Relaxed structures: P6/mmm YCu5(10-10) on Pmc21 AlGaN2(010) [wurtzite (10-10)]

4 cells of YCu5(10-10) on 5 of AlGaN2(010), with [0001] along [201]; the film is strained by +0.9% and −1.1% in the plane and +0.4% along its normal. The learned potential PET-MAD placed the film on the substrate, for up to three pairs of terminations. DFT then relaxed up to 6 Å on each side of the interface, with the rest of the substrate held and the rest of the film rigid, and the same atoms of each slab alone.

The interface (40 Al, 60 Cu, 40 Ga, 80 N and 12 Y atoms), relaxed in r2SCAN+rVV10:
232
Lattice="-6.2829 5.0877 0 -3.1415 -10.1755 0 0 0 48" pbc="T T F"
N -3.141 -8.211 7.428
N -6.283 -3.123 7.428
N -3.141 -3.123 7.428
N -6.283 1.965 7.428
N -3.141 1.965 7.428
Ga -3.142 -10.006 7.642
Ga -6.283 -4.918 7.642
Ga -3.142 -4.918 7.642
Ga -6.283 0.17 7.642
Ga -3.142 0.17 7.642
Al -4.711 -7.644 8.191
Al -7.853 -2.557 8.191
Al -4.711 -2.557 8.191
Al -1.57 -2.557 8.191
Al -4.711 2.531 8.191
N -7.853 -5.753 8.297
N -4.712 -5.753 8.297
N -7.853 -0.666 8.297
N -4.712 -0.666 8.297
N -1.57 -0.666 8.297
N -4.713 -8.281 10.032
N -7.854 -3.193 10.032
N -4.713 -3.193 10.032
N -1.571 -3.193 10.032
N -4.713 1.895 10.032
Al -7.854 -5.076 10.116
Al -4.712 -5.076 10.116
Al -1.571 -5.076 10.116
Al -4.712 0.012 10.116
Al -1.571 0.012 10.116
N -6.283 -5.677 10.942
N -3.142 -5.677 10.942
N -6.283 -0.589 10.942
N -3.142 -0.589 10.942
N -6.283 4.499 10.942
Ga -3.142 -7.645 10.96
Ga -6.283 -2.557 10.96
Ga -3.142 -2.557 10.96
Ga -6.283 2.53 10.96
Ga -3.142 2.53 10.96
Ga -3.142 -10.173 12.8
N -3.142 -8.212 12.829
Ga -6.283 -5.086 12.8
Ga -3.142 -5.086 12.8
N -6.283 -3.124 12.829
N -3.142 -3.124 12.829
Ga -6.283 0.002 12.8
Ga -3.141 0.002 12.8
N -6.283 1.963 12.829
N -3.142 1.963 12.829
Al -4.712 -7.631 13.701
N -7.854 -5.743 13.738
N -4.712 -5.743 13.738
Al -7.854 -2.544 13.701
Al -4.712 -2.544 13.701
Al -1.571 -2.544 13.701
N -7.854 -0.655 13.738
N -4.712 -0.655 13.738
N -1.571 -0.655 13.738
Al -4.712 2.544 13.701
N -4.712 -8.287 15.466
Al -7.854 -5.088 15.503
Al -4.712 -5.088 15.503
Al -1.571 -5.088 15.503
N -7.854 -3.199 15.466
N -4.712 -3.199 15.466
N -1.571 -3.199 15.466
Al -4.712 0 15.503
Al -1.571 0 15.503
N -4.712 1.889 15.466
Ga -6.283 -7.629 16.404
Ga -3.141 -7.629 16.404
N -6.283 -5.668 16.375
N -3.141 -5.668 16.375
Ga -6.283 -2.542 16.404
Ga -3.142 -2.542 16.404
N -6.283 -0.58 16.375
N -3.142 -0.58 16.375
Ga -6.283 2.546 16.404
N -6.283 4.507 16.375
Ga -3.142 -10.173 18.235
Ga -6.283 -5.086 18.235
Ga -3.142 -5.086 18.235
Ga -6.283 0.002 18.235
Ga -3.141 0.002 18.235
N -3.142 -8.212 18.264
N -6.283 -3.124 18.264
N -3.142 -3.124 18.264
N -6.283 1.963 18.264
N -3.142 1.963 18.264
Al -4.712 -7.631 19.136
Al -7.854 -2.544 19.136
Al -4.712 -2.544 19.136
Al -1.571 -2.544 19.136
Al -4.712 2.544 19.136
N -7.854 -5.743 19.173
N -4.712 -5.743 19.173
N -7.854 -0.655 19.173
N -4.712 -0.655 19.173
N -1.571 -0.655 19.173
N -4.712 -8.287 20.901
Al -7.854 -5.088 20.938
Al -4.712 -5.088 20.938
Al -1.571 -5.088 20.938
N -7.854 -3.199 20.901
N -4.712 -3.199 20.901
N -1.571 -3.199 20.901
Al -4.712 0 20.938
Al -1.571 0 20.938
N -4.712 1.889 20.901
Ga -6.283 -7.629 21.839
Ga -3.141 -7.629 21.839
N -6.283 -5.668 21.81
N -3.141 -5.668 21.81
Ga -6.283 -2.542 21.839
Ga -3.142 -2.542 21.839
N -6.283 -0.58 21.81
N -3.142 -0.58 21.81
Ga -6.283 2.546 21.839
N -6.283 4.507 21.81
Ga -6.26 -5.076 23.647
N -3.148 -8.208 23.711
Ga -3.148 -5.081 23.678
N -6.278 -3.126 23.665
N -3.128 -3.123 23.72
Ga -6.284 0.014 23.654
Ga -3.131 -0.006 23.675
Ga -0.018 0.008 23.669
N -6.312 1.966 23.691
N -3.124 1.953 23.685
N -7.84 -5.75 24.53
Al -7.832 -2.543 24.547
Al -4.715 2.548 24.496
Al -4.72 -7.619 24.607
N -4.719 -5.733 24.618
Al -1.568 -2.55 24.649
Al -4.725 -2.541 24.559
N -7.844 -0.652 24.595
N -4.721 -0.655 24.579
N -1.571 -0.653 24.642
N -4.765 1.889 26.208
Al -7.792 -5.113 26.263
N -7.771 -3.225 26.286
N -4.771 -3.192 26.294
Al -4.748 0.019 26.326
N -4.734 -8.259 26.402
Al -4.724 -5.071 26.403
Al -7.847 -0.071 26.371
Al -1.576 0.017 26.423
N -1.548 -3.218 26.496
N -6.223 4.615 27.24
Ga -3.025 -7.702 27.279
N -6.299 -5.683 27.345
N -3.147 -5.667 27.284
Ga -3.238 -2.563 27.323
N -3.18 -0.573 27.293
Ga -3.301 2.417 27.31
Ga -6.286 -2.575 27.447
N -6.262 -0.532 27.365
Ga -6.166 2.663 27.376
Y -4.771 -6.531 29.143
Y -8.005 -4.909 29.114
Y -1.496 -4.146 29.074
Cu -1.644 -0.408 29.1
Y -4.617 -0.708 29.199
Cu -4.385 -3.566 29.299
Cu -4.72 2.218 29.342
Cu -8.148 -2.029 29.36
Cu -6.284 -2.86 30.59
Cu -2.942 1.192 30.598
Cu -6.457 3.323 30.602
Cu -3.116 -5.352 30.918
Cu -3.871 -9.571 31.289
Cu -2.408 -1.194 31.335
Cu -7.112 -6.906 31.406
Cu -5.495 -4.999 31.409
Cu -7.046 -0.673 31.386
Cu -5.451 1.237 31.435
Cu -2.367 -7.598 31.577
Cu -3.929 -3.145 31.561
Cu -1.552 -3.485 32.042
Cu -4.729 -7.278 32.064
Cu -7.837 -4.719 32.082
Cu -4.721 -0.952 32.144
Y -6.293 -2.834 33.535
Y -3.151 0.991 33.516
Y -6.276 3.525 33.507
Cu -3.193 -8.621 33.561
Cu -6.279 -6.008 33.559
Y -3.147 -5.373 33.638
Cu -3.081 -2.159 33.569
Cu -6.296 0.333 33.564
Cu -4.709 -7.291 35.002
Cu -7.851 -4.747 35.002
Cu -1.568 -3.475 35.002
Cu -4.709 -0.932 35.002
Cu -3.925 -9.517 35.719
Cu -2.354 -7.609 35.719
Cu -7.066 -6.973 35.719
Cu -5.496 -5.065 35.719
Cu -3.925 -3.157 35.719
Cu -2.354 -1.249 35.719
Cu -7.066 -0.613 35.719
Cu -5.496 1.295 35.719
Cu -3.139 -5.384 36.406
Cu -6.28 -2.84 36.406
Cu -3.139 0.976 36.406
Cu -6.28 3.519 36.406
Y -4.714 -7.288 37.888
Y -7.855 -4.744 37.888
Cu -4.71 -4.11 37.852
Y -1.572 -3.472 37.888
Cu -7.851 -1.567 37.852
Y -4.714 -0.928 37.888
Cu -1.568 -0.295 37.852
Cu -4.71 2.249 37.852
Cu -3.14 -5.383 39.44
Cu -6.282 -2.839 39.44
Cu -3.14 0.976 39.44
Cu -6.282 3.52 39.44
Cu -3.901 -9.489 39.925
Cu -2.383 -7.642 39.92
Cu -7.043 -6.945 39.925
Cu -5.524 -5.098 39.92
Cu -3.901 -3.129 39.925
Cu -2.383 -1.282 39.92
Cu -7.043 -0.585 39.925
Cu -5.524 1.262 39.92
Cu -4.714 -7.293 40.603
Cu -7.855 -4.749 40.603
Cu -1.572 -3.477 40.603
Cu -4.714 -0.933 40.603

The strained slab of P6/mmm YCu5(10-10) alone (60 Cu and 12 Y atoms), relaxed in r2SCAN+rVV10:
72
Lattice="-6.2829 5.0877 0 -3.1415 -10.1755 0 0 0 25.6" pbc="T T F"
Y -4.703 -7.274 7.157
Y -7.847 -4.73 7.158
Cu -4.705 -4.093 7.16
Y -1.565 -3.459 7.158
Cu -7.85 -1.552 7.16
Y -4.704 -0.915 7.158
Cu -1.564 -0.278 7.16
Cu -4.707 2.265 7.159
Cu -6.277 -2.821 8.549
Cu -3.134 0.995 8.548
Cu -6.277 3.538 8.549
Cu -3.135 -5.365 8.55
Cu -3.91 -9.478 9.237
Cu -2.358 -7.612 9.24
Cu -7.052 -6.934 9.237
Cu -5.501 -5.068 9.237
Cu -3.91 -3.118 9.238
Cu -2.359 -1.252 9.238
Cu -7.051 -0.574 9.236
Cu -5.5 1.291 9.238
Cu -4.705 -7.273 9.968
Cu -7.847 -4.73 9.97
Cu -1.564 -3.458 9.969
Cu -4.705 -0.914 9.97
Cu -3.135 -8.546 11.41
Cu -6.276 -6.002 11.41
Y -3.134 -5.366 11.406
Y -6.275 -2.823 11.405
Cu -3.135 -2.186 11.41
Cu -6.277 0.357 11.41
Y -3.136 0.995 11.405
Y -6.277 3.539 11.405
Cu -4.705 -7.274 12.839
Cu -7.846 -4.73 12.839
Cu -1.563 -3.458 12.839
Cu -4.705 -0.914 12.839
Cu -3.921 -9.5 13.556
Cu -2.35 -7.592 13.557
Cu -7.062 -6.956 13.556
Cu -5.492 -5.048 13.557
Cu -3.921 -3.14 13.556
Cu -2.35 -1.232 13.557
Cu -7.062 -0.596 13.556
Cu -5.492 1.312 13.557
Cu -3.135 -5.367 14.243
Cu -6.276 -2.823 14.243
Cu -3.135 0.993 14.243
Cu -6.276 3.537 14.243
Y -4.71 -7.27 15.725
Y -7.851 -4.726 15.725
Cu -4.706 -4.093 15.689
Y -1.568 -3.454 15.725
Cu -7.847 -1.549 15.689
Y -4.71 -0.911 15.725
Cu -1.564 -0.277 15.689
Cu -4.706 2.267 15.689
Cu -3.136 -5.366 17.277
Cu -6.278 -2.822 17.277
Cu -3.136 0.994 17.277
Cu -6.278 3.538 17.277
Cu -3.897 -9.472 17.762
Cu -2.379 -7.625 17.758
Cu -7.039 -6.928 17.762
Cu -5.52 -5.081 17.758
Cu -3.897 -3.112 17.762
Cu -2.379 -1.265 17.758
Cu -7.039 -0.568 17.762
Cu -5.52 1.279 17.758
Cu -4.71 -7.276 18.441
Cu -7.851 -4.732 18.441
Cu -1.568 -3.46 18.441
Cu -4.709 -0.916 18.441

The interface (40 Al, 60 Cu, 40 Ga, 80 N and 12 Y atoms), relaxed in r2SCAN+rVV10:
232
Lattice="-6.2829 5.0877 0 -3.1415 -10.1755 0 0 0 46.08" pbc="T T F"
N -3.141 -8.211 6.711
N -6.283 -3.123 6.711
N -3.141 -3.123 6.711
N -6.283 1.965 6.711
N -3.141 1.965 6.711
Ga -3.142 -10.006 6.925
Ga -6.283 -4.918 6.925
Ga -3.142 -4.918 6.925
Ga -6.283 0.17 6.925
Ga -3.142 0.17 6.925
Al -4.711 -7.644 7.474
Al -7.853 -2.557 7.474
Al -4.711 -2.557 7.474
Al -1.57 -2.557 7.474
Al -4.711 2.531 7.474
N -7.853 -5.753 7.58
N -4.712 -5.753 7.58
N -7.853 -0.666 7.58
N -4.712 -0.666 7.58
N -1.57 -0.666 7.58
N -4.713 -8.281 9.315
N -7.854 -3.193 9.315
N -4.713 -3.193 9.315
N -1.571 -3.193 9.315
N -4.713 1.895 9.315
Al -7.854 -5.076 9.399
Al -4.712 -5.076 9.399
Al -1.571 -5.076 9.399
Al -4.712 0.012 9.399
Al -1.571 0.012 9.399
Ga -3.142 -7.645 10.243
N -6.283 -5.677 10.225
N -3.142 -5.677 10.225
Ga -6.283 -2.557 10.243
Ga -3.142 -2.557 10.243
N -6.283 -0.589 10.225
N -3.142 -0.589 10.225
Ga -6.283 2.53 10.243
Ga -3.142 2.53 10.243
N -6.283 4.499 10.225
Ga -3.142 -10.173 12.083
N -3.142 -8.212 12.112
Ga -6.283 -5.086 12.083
Ga -3.142 -5.086 12.083
N -6.283 -3.124 12.112
N -3.142 -3.124 12.112
Ga -6.283 0.002 12.083
Ga -3.141 0.002 12.083
N -6.283 1.963 12.112
N -3.142 1.963 12.112
Al -4.712 -7.631 12.984
N -7.854 -5.743 13.021
N -4.712 -5.743 13.021
Al -7.854 -2.544 12.984
Al -4.712 -2.544 12.984
Al -1.571 -2.544 12.984
N -7.854 -0.655 13.021
N -4.712 -0.655 13.021
N -1.571 -0.655 13.021
Al -4.712 2.544 12.984
N -4.712 -8.287 14.749
N -7.854 -3.199 14.749
N -4.712 -3.199 14.749
N -1.571 -3.199 14.749
N -4.712 1.889 14.749
Al -7.854 -5.088 14.786
Al -4.712 -5.088 14.786
Al -1.571 -5.088 14.786
Al -4.712 0 14.786
Al -1.571 0 14.786
Ga -6.283 -7.629 15.687
Ga -3.141 -7.629 15.687
N -6.283 -5.668 15.658
N -3.141 -5.668 15.658
Ga -6.283 -2.542 15.687
Ga -3.142 -2.542 15.687
N -6.283 -0.58 15.658
N -3.142 -0.58 15.658
Ga -6.283 2.546 15.687
N -6.283 4.507 15.658
Ga -3.142 -10.173 17.518
N -3.142 -8.212 17.547
Ga -6.283 -5.086 17.518
Ga -3.142 -5.086 17.518
N -6.283 -3.124 17.547
N -3.142 -3.124 17.547
Ga -6.283 0.002 17.518
Ga -3.141 0.002 17.518
N -6.283 1.963 17.547
N -3.142 1.963 17.547
Al -4.712 -7.631 18.419
Al -7.854 -2.544 18.419
Al -4.712 -2.544 18.419
Al -1.571 -2.544 18.419
Al -4.712 2.544 18.419
N -7.854 -5.743 18.456
N -4.712 -5.743 18.456
N -7.854 -0.655 18.456
N -4.712 -0.655 18.456
N -1.571 -0.655 18.456
N -4.712 -8.287 20.184
Al -7.854 -5.088 20.221
Al -4.712 -5.088 20.221
Al -1.571 -5.088 20.221
N -7.854 -3.199 20.184
N -4.712 -3.199 20.184
N -1.571 -3.199 20.184
Al -4.712 0 20.221
Al -1.571 0 20.221
N -4.712 1.889 20.184
Ga -6.283 -7.629 21.122
Ga -3.141 -7.629 21.122
N -6.283 -5.668 21.093
N -3.141 -5.668 21.093
Ga -6.283 -2.542 21.122
Ga -3.142 -2.542 21.122
N -6.283 -0.58 21.093
N -3.142 -0.58 21.093
Ga -6.283 2.546 21.122
N -6.283 4.507 21.093
Ga -6.309 -5.086 22.943
Ga -3.144 -5.091 22.946
Ga -3.152 0.003 22.94
N -3.152 -8.225 22.978
N -6.292 -3.127 22.977
N -3.144 -3.134 22.97
Ga -6.295 0.004 22.958
Ga -0.004 -0.012 22.961
N -6.284 1.965 22.995
N -3.152 1.957 22.974
Al -4.727 -7.64 23.841
N -4.735 -5.757 23.831
Al -7.867 -2.541 23.839
Al -4.709 -2.532 23.824
N -7.856 -5.743 23.908
Al -1.586 -2.546 23.859
N -7.866 -0.659 23.881
N -4.716 -0.652 23.866
N -1.592 -0.656 23.861
Al -4.705 2.543 23.867
N -4.739 -8.298 25.623
Al -4.757 -5.096 25.569
N -7.878 -3.215 25.615
N -4.706 -3.217 25.578
N -1.593 -3.245 25.626
Al -1.609 -0.016 25.635
N -4.663 1.848 25.649
Al -7.885 -5.11 25.715
Al -1.598 -5.12 25.684
Al -4.695 -0.053 25.663
N -3.211 -5.674 26.448
N -6.335 4.427 26.431
Ga -3.18 -7.601 26.524
Ga -6.256 -2.529 26.464
N -3.142 -0.682 26.5
N -6.285 -0.616 26.457
Ga -6.278 2.506 26.491
N -6.278 -5.643 26.553
Ga -3.156 -2.625 26.628
Ga -6.235 -7.576 26.659
Cu -4.425 -5.131 28.06
Cu -1.217 -0.992 28.072
Cu -4.588 1.326 28.15
Cu -7.773 -2.728 28.334
Cu -6.806 -4.915 28.488
Cu -6.128 -0.638 28.529
Cu -3.632 -0.933 28.574
Cu -2.23 -5.469 28.825
Cu -5.377 -2.95 28.834
Cu -2.254 1.021 28.839
Cu -6.962 1.662 28.82
Cu -5.379 3.453 28.924
Cu -3.76 -7.332 28.959
Cu -3.024 -3.192 29.252
Cu -6.152 -7.018 29.419
Cu -9.219 -4.441 29.435
Cu -4.546 -1.792 30.804
Cu -7.64 -5.643 30.88
Y -4.579 -5.058 30.92
Cu -1.438 -4.46 30.881
Y -1.486 -1.247 30.903
Y -4.634 1.227 30.869
Cu -4.58 -8.276 30.97
Y -7.613 -2.469 30.956
Cu -2.975 -9.508 32.33
Cu -6.162 -6.995 32.334
Cu -3.01 -3.153 32.327
Cu -6.125 -0.601 32.405
Cu -3.778 -7.285 33.058
Cu -2.207 -5.377 33.057
Cu -6.919 -4.741 33.058
Cu -5.348 -2.833 33.057
Cu -3.778 -0.925 33.058
Cu -2.207 0.983 33.057
Cu -6.919 1.619 33.058
Cu -5.348 3.527 33.057
Cu -4.562 -5.059 33.775
Cu -7.703 -2.515 33.775
Cu -1.421 -1.243 33.775
Cu -4.562 1.3 33.775
Y -2.992 -9.508 35.198
Y -6.134 -6.964 35.198
Cu -2.992 -6.331 35.197
Cu -6.134 -3.787 35.197
Y -2.992 -3.148 35.198
Y -6.134 -0.604 35.198
Cu -2.992 0.029 35.197
Cu -6.134 2.573 35.197
Cu -4.564 -5.059 36.638
Cu -7.705 -2.515 36.638
Cu -1.422 -1.244 36.638
Cu -4.564 1.3 36.638
Cu -3.776 -7.281 37.351
Cu -2.215 -5.385 37.357
Cu -6.917 -4.737 37.351
Cu -5.357 -2.841 37.357
Cu -3.776 -0.921 37.351
Cu -2.215 0.975 37.357
Cu -6.917 1.622 37.351
Cu -5.357 3.519 37.357
Cu -2.99 -9.508 38.052
Cu -6.132 -6.964 38.052
Cu -2.99 -3.148 38.052
Cu -6.132 -0.604 38.052
Cu -4.563 -8.238 39.441
Cu -7.704 -5.694 39.441
Y -4.558 -5.059 39.446
Cu -1.421 -4.422 39.441
Y -7.7 -2.515 39.446
Cu -4.563 -1.878 39.441
Y -1.417 -1.243 39.446
Y -4.558 1.3 39.446

The strained slab of P6/mmm YCu5(10-10) alone (60 Cu and 12 Y atoms), relaxed in r2SCAN+rVV10:
72
Lattice="-6.2829 5.0877 0 -3.1415 -10.1755 0 0 0 25.6" pbc="T T F"
Cu -4.617 -5.105 7.178
Cu -7.758 -2.561 7.178
Cu -1.476 -1.29 7.178
Cu -4.617 1.255 7.178
Cu -3.806 -7.303 7.837
Cu -2.286 -5.452 7.838
Cu -6.948 -4.758 7.837
Cu -5.428 -2.908 7.838
Cu -3.807 -0.943 7.837
Cu -2.287 0.908 7.838
Cu -6.947 1.601 7.838
Cu -5.428 3.452 7.838
Cu -3.046 -9.557 8.285
Cu -6.188 -7.013 8.282
Cu -3.046 -3.197 8.283
Cu -6.188 -0.653 8.287
Cu -4.616 -8.284 9.911
Cu -7.757 -5.741 9.911
Y -4.617 -5.105 9.873
Cu -1.475 -4.468 9.911
Y -7.759 -2.561 9.874
Cu -4.615 -1.925 9.911
Y -1.477 -1.289 9.873
Y -4.617 1.256 9.873
Cu -3.046 -9.557 11.352
Cu -6.186 -7.012 11.353
Cu -3.046 -3.197 11.353
Cu -6.186 -0.653 11.352
Cu -3.83 -7.33 12.05
Cu -2.26 -5.423 12.049
Cu -6.972 -4.786 12.05
Cu -5.401 -2.879 12.049
Cu -3.83 -0.971 12.05
Cu -2.26 0.937 12.049
Cu -6.972 1.573 12.05
Cu -5.401 3.481 12.049
Cu -4.615 -5.105 12.767
Cu -7.756 -2.561 12.767
Cu -1.473 -1.289 12.767
Cu -4.615 1.255 12.767
Y -3.045 -9.553 14.19
Y -6.186 -7.009 14.19
Cu -3.045 -6.376 14.189
Cu -6.186 -3.833 14.189
Y -3.045 -3.193 14.19
Y -6.186 -0.65 14.19
Cu -3.045 -0.017 14.189
Cu -6.186 2.527 14.189
Cu -4.616 -5.105 15.63
Cu -7.758 -2.561 15.63
Cu -1.475 -1.289 15.63
Cu -4.616 1.255 15.63
Cu -3.828 -7.327 16.343
Cu -2.268 -5.43 16.349
Cu -6.97 -4.783 16.343
Cu -5.409 -2.886 16.349
Cu -3.828 -0.967 16.343
Cu -2.268 0.929 16.349
Cu -6.97 1.577 16.343
Cu -5.41 3.473 16.349
Cu -3.043 -9.553 17.044
Cu -6.185 -7.01 17.044
Cu -3.043 -3.194 17.044
Cu -6.185 -0.65 17.044
Cu -4.615 -8.284 18.433
Cu -7.757 -5.74 18.433
Y -4.611 -5.105 18.438
Cu -1.474 -4.468 18.433
Y -7.753 -2.561 18.438
Cu -4.615 -1.924 18.433
Y -1.47 -1.289 18.438
Y -4.611 1.255 18.438
